Relaxed surfaces of Sc4GeTe3 (Cmmm)

Miller indices refer to the conventional cell with roughly a = 8.3 Å, b = 11.6 Å, c = 4.1 Å. A slab's termination, or an adsorbate's site, needn't be the most stable one. Unless it was free, the lattice is the bulk crystal's, which may come from another functional.

A (201) slab with N added as an adsorbate (Ge3NSc12Te9), relaxed in RPBE with the first 15 atoms held:
25
Lattice="8.3137 0 0 -0.0087 8.3137 0 0 0 21.1252" pbc="T T F"
Te 5.182 1.027 6.131
Te 1.022 5.183 6.131
Te 1.023 1.024 6.262
Ge 5.175 5.18 6.332
Sc 7.096 3.262 6.523
Sc 3.254 7.099 6.523
Sc 7.086 7.094 6.525
Sc 3.221 3.224 6.679
Sc 5.056 5.061 9.229
Sc 5.052 1.214 9.313
Ge 3.13 3.133 9.313
Te 7.287 3.133 9.313
Sc 1.208 5.053 9.313
Te 3.126 7.29 9.313
Te 7.283 7.29 9.313
Sc 1.186 1.198 9.322
Sc 3.138 3.22 11.934
Sc 3.13 7.172 12.087
Ge 1.477 1.033 12.223
Te 5.058 1.049 12.337
Sc 7.58 2.694 12.271
Sc 7.567 7.692 12.265
Te 5.329 5.2 12.383
Te 1.005 5.193 12.499
N 8.08 1.035 13.201
